Relaxed structures from a DFT study of the Cu vacancy at the extrinsic stacking fault on (111) in Cu (Fm-3m)

They can include metastable forms and reference structures, such as a clean host or a free molecule. Learned potentials proposed many of the starting structures, and made any amorphous part.

A guest at one site (Cu155), relaxed in r2SCAN:
155
Lattice="7.5852 -4.3793 0 0 8.7586 0 0 0 26.8477" pbc="T T T"
Cu 5.057 -2.92 2.062
Cu 1.264 -0.73 2.062
Cu 3.793 -0.73 2.062
Cu 6.321 -0.73 2.062
Cu 0 1.46 2.062
Cu 2.528 1.46 2.063
Cu 5.057 1.46 2.062
Cu 1.264 3.65 2.062
Cu 3.793 3.65 2.062
Cu 6.321 3.649 2.062
Cu 0 5.839 2.062
Cu 2.528 5.839 2.062
Cu 6.321 -3.65 4.128
Cu 2.528 -1.459 4.129
Cu 5.057 -1.46 4.128
Cu 1.264 0.73 4.129
Cu 3.793 0.73 4.129
Cu 6.321 0.729 4.128
Cu 0 2.919 4.129
Cu 2.528 2.92 4.129
Cu 5.056 2.919 4.129
Cu 1.265 5.109 4.128
Cu 3.792 5.109 4.128
Cu 0 7.299 4.128
Cu 3.793 -2.188 6.194
Cu 6.322 -2.191 6.194
Cu 0 0 6.196
Cu 2.528 0.002 6.195
Cu 5.057 0 6.196
Cu 1.265 2.189 6.195
Cu 3.791 2.189 6.195
Cu 6.32 2.188 6.194
Cu 0.002 4.379 6.194
Cu 2.528 4.38 6.196
Cu 5.055 4.379 6.194
Cu 1.264 6.57 6.194
Cu 5.057 -2.92 8.26
Cu 1.265 -0.728 8.259
Cu 3.791 -0.728 8.259
Cu 6.322 -0.731 8.258
Cu 0.002 1.46 8.259
Cu 2.528 1.46 8.268
Cu 5.054 1.46 8.259
Cu 1.265 3.647 8.259
Cu 3.791 3.647 8.259
Cu 6.32 3.649 8.258
Cu 0 5.839 8.26
Cu 2.528 5.84 8.258
Cu 6.328 -3.646 10.327
Cu 2.528 -1.454 10.328
Cu 5.05 -1.456 10.327
Cu 1.277 0.737 10.344
Cu 3.78 0.737 10.344
Cu 6.314 0.734 10.327
Cu 0.005 2.917 10.328
Cu 2.528 2.905 10.344
Cu 5.052 2.917 10.328
Cu 1.264 5.101 10.327
Cu 3.793 5.101 10.327
Cu 0.007 7.303 10.327
Cu 5.057 -2.92 12.387
Cu 1.277 -0.708 12.387
Cu 3.78 -0.708 12.387
Cu 6.321 -0.73 12.387
Cu 0.025 1.46 12.387
Cu 5.031 1.46 12.387
Cu 1.277 3.627 12.387
Cu 3.78 3.627 12.387
Cu 6.321 3.649 12.387
Cu 0 5.839 12.387
Cu 2.528 5.839 12.387
Cu 3.793 -2.182 14.446
Cu 6.328 -2.193 14.446
Cu 0.005 0.003 14.445
Cu 2.528 0.014 14.429
Cu 5.052 0.003 14.445
Cu 1.277 2.182 14.429
Cu 3.78 2.182 14.429
Cu 6.314 2.186 14.446
Cu 0.007 4.375 14.446
Cu 2.528 4.374 14.445
Cu 5.05 4.375 14.446
Cu 1.264 6.577 14.446
Cu 5.057 -2.92 16.513
Cu 1.265 -0.728 16.514
Cu 3.791 -0.728 16.514
Cu 6.32 -0.729 16.515
Cu 0.002 1.46 16.514
Cu 2.528 1.46 16.505
Cu 5.054 1.46 16.514
Cu 1.265 3.647 16.514
Cu 3.791 3.647 16.514
Cu 6.322 3.65 16.515
Cu 0 5.839 16.513
Cu 2.528 5.838 16.515
Cu 6.322 -3.648 18.579
Cu 2.528 -1.46 18.577
Cu 5.055 -1.46 18.579
Cu 1.265 0.731 18.578
Cu 3.791 0.731 18.578
Cu 6.32 0.731 18.579
Cu 0 2.92 18.577
Cu 2.528 2.918 18.578
Cu 5.057 2.92 18.577
Cu 1.264 5.108 18.579
Cu 3.793 5.108 18.579
Cu 0.002 7.299 18.579
Cu 3.792 -2.19 20.645
Cu 6.321 -2.189 20.645
Cu 0 0 20.645
Cu 2.528 0 20.644
Cu 5.056 0 20.645
Cu 1.264 2.19 20.644
Cu 3.793 2.19 20.644
Cu 6.321 2.19 20.645
Cu 0 4.379 20.645
Cu 2.528 4.379 20.645
Cu 5.057 4.379 20.645
Cu 1.265 6.569 20.645
Cu 5.057 -2.92 22.711
Cu 1.264 -0.73 22.711
Cu 3.793 -0.73 22.711
Cu 6.321 -0.73 22.711
Cu 0 1.46 22.711
Cu 2.528 1.46 22.71
Cu 5.057 1.46 22.711
Cu 1.264 3.649 22.711
Cu 3.793 3.649 22.711
Cu 6.321 3.649 22.711
Cu 0 5.839 22.711
Cu 2.528 5.839 22.711
Cu 6.321 -3.649 24.777
Cu 2.528 -1.46 24.777
Cu 5.057 -1.46 24.777
Cu 1.264 0.73 24.777
Cu 3.793 0.73 24.777
Cu 6.321 0.73 24.777
Cu 0 2.919 24.777
Cu 2.528 2.92 24.777
Cu 5.057 2.919 24.777
Cu 1.264 5.109 24.777
Cu 3.793 5.109 24.777
Cu 0 7.299 24.777
Cu 3.793 -2.19 26.844
Cu 6.321 -2.19 26.844
Cu 0 0 26.843
Cu 2.528 0 26.844
Cu 5.057 0 26.843
Cu 1.264 2.19 26.844
Cu 3.793 2.19 26.844
Cu 6.321 2.19 26.844
Cu 0 4.379 26.844
Cu 2.528 4.379 26.843
Cu 5.057 4.379 26.844
Cu 1.264 6.569 26.844

A guest at one site (Cu155), relaxed in r2SCAN:
155
Lattice="7.5852 -4.3793 0 0 8.7586 0 0 0 26.8477" pbc="T T T"
Cu 3.793 -2.189 -0.002
Cu 6.322 -2.19 -0.002
Cu 0 0 -0.001
Cu 2.528 0 -0.001
Cu 5.057 0 -0.002
Cu 1.264 2.19 -0.001
Cu 3.792 2.189 -0.002
Cu 6.321 2.19 -0.002
Cu 0 4.379 -0.002
Cu 2.528 4.379 -0.002
Cu 5.057 4.379 -0.002
Cu 1.264 6.57 -0.002
Cu 5.058 -2.92 2.063
Cu 1.264 -0.729 2.068
Cu 3.792 -0.73 2.066
Cu 6.322 -0.731 2.063
Cu 0 1.46 2.068
Cu 2.528 1.46 2.068
Cu 5.056 1.459 2.063
Cu 1.264 3.649 2.066
Cu 3.792 3.649 2.063
Cu 6.321 3.65 2.066
Cu 0 5.84 2.063
Cu 2.528 5.84 2.063
Cu 2.529 -1.459 4.134
Cu 5.059 -1.461 4.127
Cu 1.264 0.73 4.138
Cu 3.792 0.729 4.134
Cu 6.321 0.73 4.126
Cu 0.001 2.92 4.134
Cu 2.527 2.92 4.134
Cu 5.055 2.918 4.127
Cu 7.584 2.921 4.134
Cu 1.264 5.111 4.127
Cu 3.793 5.109 4.126
Cu 6.321 5.108 4.134
Cu 3.798 -2.191 6.193
Cu 6.324 -2.192 6.195
Cu 0 0 6.206
Cu 2.528 0 6.206
Cu 5.06 -0.004 6.193
Cu 1.264 2.189 6.206
Cu 3.789 2.188 6.195
Cu 6.316 2.189 6.193
Cu 0.002 4.384 6.193
Cu 2.527 4.384 6.193
Cu 5.053 4.375 6.193
Cu 1.264 6.573 6.195
Cu 5.065 -2.924 8.256
Cu 1.264 -0.713 8.281
Cu 3.79 -0.728 8.259
Cu 6.329 -0.735 8.256
Cu 0.015 1.451 8.281
Cu 2.514 1.451 8.281
Cu 5.049 1.455 8.256
Cu 1.264 3.646 8.259
Cu 3.785 3.645 8.256
Cu 6.324 3.651 8.259
Cu 0 5.848 8.256
Cu 2.528 5.848 8.256
Cu 6.344 -3.65 10.319
Cu 5.058 -1.461 10.319
Cu 2.518 -1.439 10.319
Cu 3.77 0.729 10.319
Cu 6.321 0.73 10.319
Cu 0.012 2.9 10.319
Cu 2.516 2.9 10.319
Cu 5.055 2.919 10.319
Cu 1.264 5.111 10.319
Cu 3.793 5.109 10.319
Cu 0.011 7.319 10.319
Cu 5.064 -2.924 12.38
Cu 1.264 -0.713 12.355
Cu 3.789 -0.728 12.376
Cu 6.328 -0.734 12.38
Cu 0.015 1.451 12.355
Cu 2.514 1.451 12.355
Cu 5.049 1.456 12.38
Cu 1.264 3.645 12.376
Cu 3.785 3.645 12.38
Cu 6.325 3.652 12.376
Cu 0 5.848 12.38
Cu 2.528 5.848 12.38
Cu 3.797 -2.19 14.446
Cu 6.324 -2.191 14.446
Cu 0 0 14.436
Cu 2.528 0 14.436
Cu 5.06 -0.003 14.446
Cu 1.264 2.189 14.436
Cu 3.79 2.188 14.446
Cu 6.317 2.189 14.446
Cu 0.001 4.384 14.446
Cu 2.527 4.384 14.446
Cu 5.054 4.376 14.446
Cu 1.264 6.572 14.446
Cu 5.058 -2.921 16.516
Cu 1.264 -0.729 16.513
Cu 3.791 -0.729 16.513
Cu 6.323 -0.73 16.516
Cu 0.001 1.459 16.513
Cu 2.527 1.459 16.513
Cu 5.056 1.458 16.516
Cu 1.264 3.647 16.513
Cu 3.791 3.649 16.516
Cu 6.323 3.65 16.513
Cu -0.001 5.841 16.516
Cu 2.529 5.841 16.516
Cu 6.322 -3.649 18.581
Cu 2.528 -1.459 18.581
Cu 5.056 -1.46 18.579
Cu 1.264 0.73 18.581
Cu 3.792 0.73 18.581
Cu 6.321 0.73 18.581
Cu 0 2.919 18.581
Cu 2.528 2.919 18.581
Cu 5.057 2.92 18.579
Cu 1.264 5.109 18.579
Cu 3.793 5.109 18.581
Cu 0.001 7.3 18.581
Cu 3.792 -2.19 20.647
Cu 6.321 -2.189 20.647
Cu 0 0 20.648
Cu 2.528 0 20.648
Cu 5.057 0 20.647
Cu 1.264 2.19 20.648
Cu 3.793 2.19 20.647
Cu 6.321 2.19 20.647
Cu 0 4.379 20.647
Cu 2.528 4.379 20.647
Cu 5.057 4.379 20.647
Cu 1.264 6.569 20.647
Cu 5.057 -2.92 22.713
Cu 1.264 -0.73 22.713
Cu 3.793 -0.73 22.713
Cu 6.321 -0.73 22.713
Cu -0.001 1.46 22.713
Cu 2.529 1.46 22.713
Cu 5.057 1.46 22.713
Cu 1.264 3.65 22.713
Cu 3.793 3.65 22.713
Cu 6.321 3.649 22.713
Cu 0 5.839 22.713
Cu 2.528 5.839 22.713
Cu 6.321 -3.65 24.78
Cu 2.529 -1.459 24.78
Cu 5.057 -1.46 24.78
Cu 1.264 0.73 24.78
Cu 3.792 0.73 24.78
Cu 6.321 0.73 24.78
Cu 0 2.92 24.78
Cu 2.528 2.92 24.78
Cu 5.057 2.919 24.78
Cu 1.264 5.109 24.78
Cu 3.793 5.109 24.78
Cu 0 7.299 24.78

A guest at one site (Cu155), relaxed in r2SCAN:
155
Lattice="7.5852 -4.3793 0 0 8.7586 0 0 0 26.8477" pbc="T T T"
Cu 3.792 -2.189 -0.001
Cu 6.322 -2.19 -0.001
Cu 0.001 0 0.001
Cu 2.528 0 0.003
Cu 5.056 0 0.001
Cu 1.265 2.189 0.003
Cu 3.792 2.189 0.003
Cu 6.32 2.189 -0.001
Cu 0.001 4.379 -0.001
Cu 2.528 4.379 0.001
Cu 5.056 4.379 -0.001
Cu 1.264 6.57 -0.001
Cu 5.057 -2.92 2.062
Cu 1.263 -0.729 2.07
Cu 3.793 -0.729 2.07
Cu 6.323 -0.731 2.064
Cu 0 1.459 2.07
Cu 2.528 1.46 2.073
Cu 5.056 1.459 2.07
Cu 1.265 3.65 2.07
Cu 3.791 3.65 2.07
Cu 6.319 3.648 2.064
Cu 0 5.839 2.062
Cu 2.528 5.841 2.064
Cu 2.528 -1.456 4.131
Cu 5.062 -1.461 4.13
Cu 1.264 0.73 4.141
Cu 3.792 0.73 4.141
Cu 6.325 0.726 4.13
Cu 0.003 2.918 4.131
Cu 2.528 2.919 4.141
Cu 5.054 2.918 4.131
Cu 7.58 2.918 4.13
Cu 1.266 5.114 4.13
Cu 3.791 5.114 4.13
Cu 6.317 5.105 4.13
Cu 3.792 -2.18 6.193
Cu 6.329 -2.194 6.193
Cu 0.003 0.002 6.197
Cu 2.528 0.017 6.216
Cu 5.054 0.002 6.197
Cu 1.279 2.181 6.216
Cu 3.778 2.181 6.216
Cu 6.313 2.185 6.193
Cu 0.008 4.374 6.193
Cu 2.528 4.376 6.197
Cu 5.049 4.374 6.193
Cu 1.264 6.578 6.193
Cu 5.057 -2.92 8.249
Cu 6.322 -0.73 8.249
Cu 6.32 3.649 8.249
Cu 0 5.839 8.249
Cu 2.528 5.84 8.249
Cu 1.276 -0.708 8.25
Cu 3.78 -0.708 8.25
Cu 0.025 1.46 8.25
Cu 5.032 1.46 8.25
Cu 1.277 3.628 8.25
Cu 3.78 3.628 8.25
Cu 6.328 -3.646 10.31
Cu 2.528 -1.455 10.31
Cu 5.05 -1.455 10.31
Cu 1.277 0.737 10.293
Cu 3.78 0.737 10.293
Cu 6.314 0.734 10.31
Cu 0.004 2.917 10.31
Cu 2.528 2.905 10.293
Cu 5.053 2.917 10.31
Cu 1.264 5.101 10.31
Cu 3.792 5.101 10.31
Cu 0.007 7.303 10.31
Cu 5.057 -2.92 12.375
Cu 1.265 -0.728 12.377
Cu 3.791 -0.728 12.377
Cu 6.321 -0.73 12.378
Cu 0.002 1.46 12.377
Cu 2.528 1.46 12.368
Cu 5.054 1.46 12.377
Cu 1.265 3.647 12.377
Cu 3.791 3.647 12.377
Cu 6.321 3.649 12.378
Cu 0 5.839 12.375
Cu 2.528 5.839 12.378
Cu 3.793 -2.188 14.446
Cu 6.322 -2.191 14.446
Cu 0 0 14.445
Cu 2.528 0.002 14.446
Cu 5.057 0 14.445
Cu 1.266 2.189 14.446
Cu 3.791 2.189 14.446
Cu 6.32 2.188 14.446
Cu 0.002 4.379 14.446
Cu 2.528 4.38 14.445
Cu 5.055 4.379 14.446
Cu 1.264 6.57 14.446
Cu 5.057 -2.92 16.517
Cu 1.264 -0.729 16.518
Cu 3.793 -0.729 16.518
Cu 6.321 -0.73 16.516
Cu 0.001 1.459 16.518
Cu 2.528 1.46 16.519
Cu 5.056 1.459 16.518
Cu 1.265 3.649 16.518
Cu 3.792 3.649 16.518
Cu 6.32 3.649 16.516
Cu 0 5.839 16.517
Cu 2.528 5.84 16.516
Cu 6.321 -3.649 18.582
Cu 2.528 -1.46 18.583
Cu 5.057 -1.46 18.582
Cu 1.264 0.73 18.584
Cu 3.792 0.73 18.584
Cu 6.321 0.73 18.582
Cu 0 2.92 18.583
Cu 2.528 2.919 18.584
Cu 5.057 2.92 18.583
Cu 1.264 5.109 18.582
Cu 3.793 5.109 18.582
Cu 0 7.299 18.582
Cu 3.793 -2.19 20.649
Cu 6.321 -2.19 20.649
Cu 0 0 20.649
Cu 2.528 0 20.65
Cu 5.057 0 20.649
Cu 1.264 2.19 20.65
Cu 3.793 2.19 20.65
Cu 6.321 2.19 20.649
Cu 0 4.379 20.649
Cu 2.528 4.38 20.649
Cu 5.057 4.379 20.649
Cu 1.264 6.569 20.649
Cu 5.057 -2.92 22.716
Cu 1.264 -0.73 22.715
Cu 3.793 -0.73 22.715
Cu 6.321 -0.73 22.715
Cu 0 1.459 22.715
Cu 2.528 1.46 22.715
Cu 5.057 1.459 22.715
Cu 1.264 3.65 22.715
Cu 3.792 3.65 22.715
Cu 6.321 3.649 22.715
Cu 0 5.839 22.716
Cu 2.528 5.839 22.715
Cu 6.321 -3.65 24.782
Cu 2.528 -1.459 24.781
Cu 5.057 -1.459 24.782
Cu 1.264 0.73 24.782
Cu 3.792 0.73 24.782
Cu 6.321 0.729 24.782
Cu 0.001 2.919 24.781
Cu 2.528 2.919 24.782
Cu 5.056 2.919 24.781
Cu 1.265 5.109 24.782
Cu 3.792 5.109 24.782
Cu 0 7.299 24.782

A guest at one site (Cu155), relaxed in r2SCAN:
155
Lattice="7.5852 -4.3793 0 0 8.7586 0 0 0 26.8477" pbc="T T T"
Cu 3.792 -2.18 0.002
Cu 6.329 -2.194 0.002
Cu 0.003 0.002 0.005
Cu 2.528 0.017 0.024
Cu 5.054 0.002 0.005
Cu 1.279 2.181 0.024
Cu 3.778 2.181 0.024
Cu 6.313 2.185 0.002
Cu 0.008 4.375 0.002
Cu 2.528 4.376 0.005
Cu 5.049 4.375 0.002
Cu 1.264 6.578 0.002
Cu 5.057 -2.92 2.059
Cu 1.276 -0.709 2.059
Cu 3.78 -0.709 2.059
Cu 6.321 -0.73 2.059
Cu 0.024 1.46 2.059
Cu 5.032 1.46 2.059
Cu 1.276 3.628 2.059
Cu 3.78 3.628 2.059
Cu 6.321 3.649 2.059
Cu 0 5.839 2.059
Cu 2.528 5.839 2.059
Cu 6.329 -3.645 4.116
Cu 2.528 -1.456 4.112
Cu 5.049 -1.455 4.116
Cu 1.279 0.739 4.093
Cu 3.778 0.739 4.093
Cu 6.313 0.734 4.116
Cu 0.003 2.918 4.112
Cu 2.528 2.902 4.093
Cu 5.054 2.918 4.112
Cu 1.264 5.1 4.116
Cu 3.792 5.1 4.116
Cu 0.008 7.304 4.116
Cu 6.317 -2.186 6.179
Cu 0.003 0.002 6.178
Cu 2.528 0 6.168
Cu 5.054 0.002 6.178
Cu 7.58 0.001 6.179
Cu 1.264 2.19 6.168
Cu 3.792 2.19 6.168
Cu 6.325 2.194 6.179
Cu 2.528 4.376 6.178
Cu 5.062 4.38 6.179
Cu 1.266 6.564 6.179
Cu 3.791 6.564 6.179
Cu 5.057 -2.92 8.246
Cu 1.265 -0.73 8.239
Cu 3.791 -0.73 8.239
Cu 6.319 -0.729 8.245
Cu 0 1.461 8.239
Cu 2.528 1.46 8.235
Cu 5.056 1.461 8.239
Cu 1.263 3.648 8.239
Cu 3.793 3.648 8.239
Cu 6.323 3.65 8.245
Cu 0 5.839 8.246
Cu 2.528 5.837 8.245
Cu 6.322 -3.649 10.314
Cu 2.528 -1.459 10.312
Cu 5.056 -1.459 10.314
Cu 1.264 0.73 10.31
Cu 3.792 0.73 10.31
Cu 6.32 0.73 10.314
Cu 0.001 2.919 10.312
Cu 2.528 2.919 10.31
Cu 5.056 2.919 10.312
Cu 1.264 5.108 10.314
Cu 3.792 5.108 10.314
Cu 0.001 7.299 10.314
Cu 5.057 -2.92 12.384
Cu 1.264 -0.729 12.382
Cu 3.793 -0.729 12.382
Cu 6.322 -0.73 12.383
Cu 0 1.459 12.382
Cu 2.528 1.46 12.381
Cu 5.056 1.459 12.382
Cu 1.265 3.649 12.382
Cu 3.792 3.649 12.382
Cu 6.32 3.649 12.383
Cu 0 5.839 12.384
Cu 2.528 5.84 12.383
Cu 3.793 -2.189 14.453
Cu 6.321 -2.19 14.453
Cu 0 0 14.452
Cu 2.528 0 14.452
Cu 5.057 0 14.452
Cu 1.264 2.19 14.452
Cu 3.793 2.19 14.452
Cu 6.321 2.189 14.453
Cu 0 4.379 14.453
Cu 2.528 4.38 14.452
Cu 5.056 4.379 14.453
Cu 1.264 6.569 14.453
Cu 5.057 -2.92 16.525
Cu 1.264 -0.73 16.525
Cu 3.793 -0.73 16.525
Cu 6.321 -0.73 16.525
Cu 0 1.46 16.525
Cu 2.528 1.46 16.524
Cu 5.057 1.46 16.525
Cu 1.264 3.649 16.525
Cu 3.792 3.649 16.525
Cu 6.321 3.649 16.525
Cu 0 5.839 16.525
Cu 2.528 5.839 16.525
Cu 6.321 -3.65 18.59
Cu 2.528 -1.459 18.589
Cu 5.057 -1.459 18.59
Cu 1.264 0.73 18.59
Cu 3.792 0.73 18.59
Cu 6.321 0.729 18.59
Cu 0.001 2.919 18.589
Cu 2.528 2.919 18.59
Cu 5.056 2.919 18.589
Cu 1.265 5.109 18.59
Cu 3.792 5.109 18.59
Cu 0 7.299 18.59
Cu 3.792 -2.189 20.655
Cu 6.322 -2.19 20.655
Cu 0.001 0 20.657
Cu 2.528 0 20.659
Cu 5.056 0 20.657
Cu 1.265 2.189 20.659
Cu 3.792 2.189 20.659
Cu 6.32 2.189 20.655
Cu 0.001 4.379 20.655
Cu 2.528 4.379 20.657
Cu 5.056 4.379 20.655
Cu 1.264 6.57 20.655
Cu 5.057 -2.92 22.718
Cu 1.263 -0.729 22.725
Cu 3.793 -0.729 22.725
Cu 6.323 -0.731 22.719
Cu 0 1.459 22.725
Cu 2.528 1.46 22.729
Cu 5.056 1.459 22.725
Cu 1.265 3.65 22.725
Cu 3.791 3.65 22.725
Cu 6.319 3.648 22.719
Cu 0 5.839 22.718
Cu 2.528 5.841 22.719
Cu 2.528 -1.456 24.787
Cu 5.062 -1.461 24.786
Cu 1.264 0.73 24.797
Cu 3.792 0.73 24.797
Cu 6.324 0.726 24.786
Cu 0.003 2.918 24.787
Cu 2.528 2.919 24.797
Cu 5.054 2.918 24.787
Cu 7.58 2.918 24.786
Cu 1.266 5.114 24.786
Cu 3.791 5.114 24.786
Cu 6.317 5.105 24.786

A guest at one site (Cu155), relaxed in r2SCAN:
155
Lattice="7.5852 -4.3793 0 0 8.7586 0 0 0 26.8477" pbc="T T T"
Cu 5.06 -2.921 2.049
Cu 1.249 -0.721 2.03
Cu 0 1.443 2.03
Cu 2.525 1.458 2.049
Cu 6.336 3.658 2.03
Cu 0 5.842 2.049
Cu 3.785 -0.725 2.052
Cu 6.321 -0.739 2.052
Cu 5.065 1.465 2.052
Cu 1.264 3.64 2.052
Cu 3.801 3.654 2.052
Cu 2.52 5.844 2.052
Cu 6.321 -3.65 4.104
Cu 2.525 -1.458 4.114
Cu 5.052 -1.459 4.115
Cu 1.264 0.73 4.104
Cu 3.796 0.734 4.115
Cu 6.323 0.725 4.115
Cu 0 2.916 4.114
Cu 2.534 2.921 4.115
Cu 5.06 2.921 4.114
Cu 1.263 5.104 4.115
Cu 3.789 5.113 4.115
Cu 0 7.299 4.104
Cu 3.791 -2.189 6.181
Cu 6.32 -2.191 6.176
Cu 0 0 6.172
Cu 2.528 0.001 6.176
Cu 5.057 0 6.183
Cu 1.265 2.189 6.176
Cu 3.794 2.191 6.181
Cu 6.322 2.189 6.176
Cu 0 4.377 6.181
Cu 2.528 4.379 6.183
Cu 5.057 4.38 6.176
Cu 1.263 6.569 6.176
Cu 5.057 -2.92 8.243
Cu 1.264 -0.73 8.241
Cu 3.792 -0.729 8.245
Cu 6.321 -0.731 8.245
Cu 0 1.459 8.241
Cu 2.528 1.459 8.243
Cu 5.058 1.46 8.245
Cu 1.264 3.648 8.245
Cu 3.794 3.65 8.245
Cu 6.321 3.65 8.241
Cu 0 5.84 8.243
Cu 2.528 5.84 8.245
Cu 6.321 -3.65 10.315
Cu 2.528 -1.459 10.316
Cu 5.057 -1.46 10.315
Cu 1.264 0.73 10.315
Cu 3.792 0.73 10.315
Cu 6.321 0.73 10.315
Cu 0 2.919 10.316
Cu 2.529 2.919 10.315
Cu 5.057 2.92 10.316
Cu 1.264 5.109 10.315
Cu 3.793 5.109 10.315
Cu 0 7.299 10.315
Cu 5.057 -2.92 12.385
Cu 1.264 -0.73 12.385
Cu 3.793 -0.73 12.385
Cu 6.321 -0.73 12.385
Cu 0 1.46 12.385
Cu 2.528 1.46 12.385
Cu 5.057 1.46 12.385
Cu 1.264 3.65 12.385
Cu 3.792 3.649 12.385
Cu 6.321 3.649 12.385
Cu 0 5.839 12.385
Cu 2.529 5.839 12.385
Cu 3.793 -2.19 14.456
Cu 6.321 -2.189 14.455
Cu 0 0 14.455
Cu 2.528 0 14.455
Cu 5.057 0 14.456
Cu 1.264 2.19 14.455
Cu 3.792 2.189 14.456
Cu 6.321 2.19 14.455
Cu 0 4.38 14.456
Cu 2.528 4.379 14.456
Cu 5.057 4.379 14.455
Cu 1.265 6.569 14.455
Cu 5.058 -2.92 16.526
Cu 1.264 -0.73 16.527
Cu 3.793 -0.73 16.527
Cu 6.321 -0.73 16.527
Cu 0 1.46 16.527
Cu 2.528 1.459 16.526
Cu 5.056 1.46 16.527
Cu 1.264 3.65 16.527
Cu 3.793 3.649 16.527
Cu 6.321 3.649 16.527
Cu 0 5.84 16.526
Cu 2.529 5.839 16.527
Cu 6.321 -3.65 18.595
Cu 2.528 -1.459 18.593
Cu 5.058 -1.46 18.591
Cu 1.264 0.73 18.595
Cu 3.792 0.73 18.591
Cu 6.321 0.731 18.591
Cu 0 2.919 18.593
Cu 2.528 2.919 18.591
Cu 5.057 2.92 18.593
Cu 1.264 5.11 18.591
Cu 3.794 5.109 18.591
Cu 0 7.299 18.595
Cu 3.794 -2.191 20.656
Cu 6.322 -2.189 20.662
Cu 0 0 20.665
Cu 2.528 -0.001 20.662
Cu 5.057 0 20.654
Cu 1.263 2.19 20.662
Cu 3.791 2.189 20.656
Cu 6.32 2.191 20.662
Cu 0 4.381 20.656
Cu 2.528 4.379 20.654
Cu 5.057 4.378 20.662
Cu 1.265 6.57 20.662
Cu 5.06 -2.921 22.723
Cu 1.264 -0.73 22.733
Cu 3.796 -0.734 22.721
Cu 6.323 -0.725 22.721
Cu 0 1.459 22.733
Cu 2.525 1.458 22.723
Cu 5.052 1.459 22.721
Cu 3.789 3.645 22.721
Cu 6.321 3.65 22.733
Cu 1.263 3.654 22.721
Cu 0 5.842 22.723
Cu 2.534 5.838 22.721
Cu 6.336 -3.658 24.808
Cu 2.525 -1.458 24.789
Cu 5.065 -1.464 24.785
Cu 1.249 0.721 24.808
Cu 3.785 0.725 24.785
Cu 6.321 0.739 24.785
Cu 0 2.916 24.789
Cu 2.52 2.915 24.785
Cu 5.06 2.921 24.789
Cu 1.264 5.118 24.785
Cu 3.801 5.105 24.785
Cu 0 7.316 24.808
Cu 3.793 -2.19 26.842
Cu 6.333 -2.211 26.842
Cu 2.504 0 26.842
Cu 5.057 0 26.842
Cu 1.252 2.169 26.842
Cu 3.793 2.19 26.842
Cu 6.333 2.211 26.842
Cu 0 4.379 26.842
Cu 2.528 4.379 26.842
Cu 5.081 4.379 26.842
Cu 1.252 6.59 26.842
